Relaxed surfaces of AgAuNa4 (P4/mcc)

Miller indices refer to the conventional cell with roughly a = 7.4 Å, c = 5.6 Å. A slab's termination, or an adsorbate's site, needn't be the most stable one. Unless it was free, the lattice is the bulk crystal's, which may come from another functional.

A (110) slab (4 Ag, 4 Au and 16 Na atoms), relaxed in r2SCAN:
24
Lattice="5.6194 0 0 0 10.4715 0 0 0 25.3982" pbc="T T F"
Na 0 5.975 7.621
Na 0 9.752 7.586
Na 0 2.682 9.148
Na 2.81 7.784 9.107
Ag 1.408 0.007 10.146
Ag 4.211 0.007 10.146
Au 1.415 5.227 10.088
Au 4.205 5.227 10.088
Na 2.81 2.678 10.846
Na 0 7.784 10.876
Na 0 4.399 12.611
Na 2.81 6.073 12.623
Na 0 0.837 12.775
Na 2.81 9.635 12.788
Na 2.81 2.548 14.522
Na 0 7.913 14.552
Ag 1.401 5.243 15.252
Ag 4.218 5.243 15.252
Au 1.395 10.462 15.31
Au 4.225 10.462 15.31
Na 2.81 7.918 16.25
Na 0 2.548 16.291
Na 2.81 0.739 17.778
Na 2.81 4.516 17.812

A (110) slab (4 Ag, 4 Au and 16 Na atoms), relaxed in r2SCAN:
24
Lattice="5.6194 0 0 0 10.4715 0 0 0 25.3982" pbc="T T F"
Na 2.81 1.098 7.438
Na 0 9.374 7.438
Na 0 2.895 9.095
Na 2.81 7.577 9.095
Ag 1.405 0 9.856
Ag 4.215 0 9.856
Au 1.405 5.236 10.41
Au 4.215 5.236 10.41
Na 2.81 2.637 10.86
Na 0 7.835 10.86
Na 0 0.835 12.504
Na 2.81 9.637 12.504
Na 0 4.401 12.894
Na 2.81 6.07 12.894
Na 2.81 2.599 14.538
Na 0 7.873 14.538
Au 1.405 0 14.988
Au 4.215 0 14.988
Ag 1.405 5.236 15.542
Ag 4.215 5.236 15.542
Na 0 2.341 16.303
Na 2.81 8.131 16.303
Na 2.81 4.138 17.96
Na 0 6.334 17.96

A (100) slab (4 Ag, 4 Au and 16 Na atoms), relaxed in r2SCAN with the first 8 atoms held:
24
Lattice="5.6194 0 0 0 7.4045 0 0 0 28.462" pbc="T T F"
Ag 1.405 0 12.342
Ag 4.215 0 12.342
Na 0 2.472 13.648
Na 2.81 4.932 13.648
Na 2.81 1.305 14.814
Na 0 6.099 14.814
Au 1.405 3.702 16.044
Au 4.215 3.702 16.044
Na 2.81 1.672 7.24
Na 0 5.732 7.24
Au 1.405 3.702 8.812
Au 4.215 3.702 8.812
Na 0 1.217 9.723
Na 2.81 6.187 9.723
Na 2.81 2.439 11.087
Na 0 4.966 11.087
Na 0 1.318 17.208
Na 2.81 6.087 17.208
Na 2.81 2.566 18.55
Na 0 4.838 18.55
Ag 1.405 0 19.566
Ag 4.215 0 19.566
Na 0 2.124 21.17
Na 2.81 5.281 21.17

A (101) slab (6 Ag, 6 Au and 24 Na atoms), relaxed in r2SCAN:
36
Lattice="7.4045 0 0 0 9.2954 0 0 0 26.7618" pbc="T T F"
Na 2.277 0.203 7.318
Na 5.891 5 7.289
Na 2.263 4.349 7.717
Na 5.927 8.88 7.858
Ag 7.398 2.345 8.043
Au 3.715 6.938 8.009
Na 4.802 2.276 9.61
Na 1.223 6.958 9.597
Au 3.666 8.844 10.037
Ag 7.372 4.215 10.052
Na 1.316 1.322 10.411
Na 4.949 6.025 10.403
Na 6.085 8.744 11.823
Na 2.436 4.025 11.911
Au 3.695 1.272 12.27
Ag 7.402 5.92 12.285
Na 6.091 3.087 12.611
Na 2.462 7.805 12.576
Na 1.313 1.206 14.151
Na 4.943 5.784 14.186
Au 3.709 3.021 14.492
Ag 0.002 7.669 14.477
Na 4.969 0.269 14.851
Na 1.32 4.844 14.939
Na 6.088 2.972 16.351
Na 2.455 7.563 16.359
Ag 0.033 0.078 16.71
Au 3.738 4.745 16.725
Na 2.602 2.018 17.152
Na 6.182 6.631 17.165
Ag 0.006 1.949 18.718
Au 3.689 6.651 18.753
Na 1.477 4.708 18.904
Na 5.141 9.24 19.045
Na 5.128 4.09 19.443
Na 1.513 8.589 19.473

A (210) slab (8 Ag, 8 Au and 32 Na atoms), relaxed in r2SCAN with the first 18 atoms held:
48
Lattice="5.6194 0 0 0 16.5569 0 0 0 27.5436" pbc="T T F"
Na 0 13.307 11.754
Na 2.81 14.873 12.276
Na 2.81 5.585 12.865
Au 1.405 8.278 12.893
Au 4.215 8.278 12.893
Na 2.81 10.972 12.922
Na 2.81 1.684 13.511
Na 0 3.249 14.033
Na 0 10.45 14.487
Ag 1.405 13.246 14.549
Ag 4.215 13.246 14.549
Na 0 16.041 14.611
Na 0 6.685 15.065
Na 2.81 8.25 15.587
Au 1.405 1.656 16.205
Au 4.215 1.656 16.205
Na 2.81 4.35 16.233
Na 2.81 15.519 16.177
Na 0 16.333 7.44
Na 0 7.377 7.624
Na 0 12.805 7.875
Ag 1.409 10.044 8.099
Ag 4.21 10.044 8.099
Na 0 3.262 8.53
Na 2.81 5.008 9.099
Na 2.81 1.052 9.461
Na 2.81 12.299 9.595
Au 1.412 14.907 9.593
Au 4.207 14.907 9.593
Na 2.81 8.294 10.203
Na 0 9.914 10.79
Na 0 0.523 11.144
Ag 1.407 3.305 11.239
Ag 4.212 3.305 11.239
Na 0 6.126 11.198
Na 2.81 11.593 16.753
Na 0 13.191 17.335
Ag 1.404 6.631 17.846
Ag 4.216 6.631 17.846
Na 0 3.811 17.918
Na 0 9.323 17.887
Na 0 16.524 18.255
Na 2.81 1.698 18.841
Au 1.39 11.482 19.306
Au 4.23 11.482 19.306
Na 2.81 8.895 19.66
Na 2.81 14.013 19.778
Na 2.81 5.188 20.071
